Relaxed structures from a DFT study of a vacancy of Se in WSe2 (P63/mmc); 2H polytype, at the measured lattice

They can include metastable forms, forms that only their symmetry keeps from distorting, and reference structures, such as a clean host or a free molecule. Many lattices were held, and may come from another functional. Learned potentials proposed many of the starting structures, and made any amorphous part.

A supercell with the defect (79 Se and 40 W atoms), relaxed in r2SCAN:
119
Lattice="6.564 -11.3692 0 3.282 0 12.96 -11.487 -8.5269 0" pbc="T T T"
Se -1.651 -16.108 1.545
Se -0.003 -13.251 1.544
Se -3.281 -13.245 1.548
Se -4.917 -4.744 1.545
Se -3.297 -18.958 1.556
Se -4.954 -16.106 1.552
Se -6.579 -13.267 1.553
Se 3.276 -13.265 1.555
Se -8.219 -10.442 1.557
Se -4.902 -10.407 1.564
Se 4.888 -10.414 1.572
Se -1.592 -10.332 1.585
Se 1.583 -10.338 1.588
Se -6.551 -7.587 1.55
Se -3.184 -7.578 1.586
Se 3.17 -7.579 1.59
Se -1.6 -4.825 1.589
Se 1.582 -4.829 1.591
Se -0.013 -1.926 1.572
W -4.938 -18 3.223
W -1.642 -18.005 3.213
W -6.595 -15.156 3.223
W -3.294 -15.153 3.211
W -0.003 -15.157 3.209
W -8.221 -12.339 3.225
W -4.926 -12.313 3.219
W -1.633 -12.298 3.217
W 1.627 -12.305 3.22
W 4.91 -12.322 3.228
W -9.856 -9.486 3.226
W -6.566 -9.48 3.22
W -3.258 -9.458 3.247
W -4.907 -6.632 3.218
W -3.282 -3.805 3.22
W 3.245 -9.46 3.251
W -0.005 -9.35 3.296
W -1.538 -6.695 3.295
W 1.523 -6.697 3.297
W -0.009 -3.824 3.252
Se -3.286 -18.949 4.886
Se -4.936 -16.099 4.883
Se -1.649 -16.104 4.876
Se -6.569 -13.265 4.887
Se -3.279 -13.258 4.881
Se -0.006 -13.264 4.881
Se 3.266 -13.271 4.887
Se -8.21 -10.434 4.889
Se -4.924 -10.421 4.893
Se -1.617 -10.414 4.911
Se 1.605 -10.418 4.912
Se 4.911 -10.422 4.898
Se -6.561 -7.579 4.882
Se -3.266 -7.559 4.911
Se 3.252 -7.56 4.914
Se -1.659 -4.768 4.913
Se 1.64 -4.77 4.915
Se -4.93 -4.738 4.881
Se -0.01 -1.902 4.9
Se -0.009 -7.582 5.054
Se -1.641 -18.001 8.05
Se -3.283 -15.158 8.049
Se 3.282 -9.477 8.048
Se 6.564 -9.475 8.049
Se 4.924 -6.631 8.047
Se 0 -15.159 8.051
Se 3.283 -15.159 8.054
Se -4.924 -12.317 8.051
Se -1.641 -12.317 8.053
Se 1.642 -12.317 8.053
Se 4.923 -12.318 8.053
Se -6.565 -9.475 8.051
Se -3.283 -9.475 8.054
Se 0 -9.477 8.057
Se -4.923 -6.633 8.053
Se -1.643 -6.631 8.058
Se 1.64 -6.631 8.053
Se -0.001 -3.79 8.055
Se 3.281 -3.789 8.052
Se 1.64 -0.948 8.052
W -1.642 -16.107 9.719
W 1.64 -16.107 9.722
W -3.283 -13.265 9.72
W 0 -13.264 9.722
W 3.282 -13.264 9.723
W -4.924 -10.423 9.722
W -1.641 -10.422 9.724
W 1.643 -10.421 9.722
W 4.922 -10.421 9.72
W 8.204 -10.422 9.719
W -6.565 -7.58 9.72
W -3.283 -7.581 9.724
W 0.002 -7.58 9.723
W 3.283 -7.581 9.714
W 6.562 -7.58 9.718
W -1.641 -4.737 9.726
W 1.642 -4.738 9.723
W 4.922 -4.74 9.719
W 0 -1.895 9.724
W 3.281 -1.896 9.721
Se -1.642 -18.001 11.388
Se -3.285 -15.161 11.388
Se -0.001 -15.159 11.389
Se 3.281 -15.158 11.391
Se -4.926 -12.32 11.389
Se -1.642 -12.317 11.391
Se 1.641 -12.314 11.391
Se 4.923 -12.313 11.392
Se -6.565 -9.475 11.39
Se -3.283 -9.476 11.392
Se 0.003 -9.474 11.392
Se 3.283 -9.468 11.389
Se 6.563 -9.473 11.389
Se -4.924 -6.632 11.391
Se -1.638 -6.633 11.393
Se 1.648 -6.636 11.39
Se 4.918 -6.636 11.387
Se 0.003 -3.79 11.393
Se 3.283 -3.792 11.391
Se 1.642 -0.946 11.391
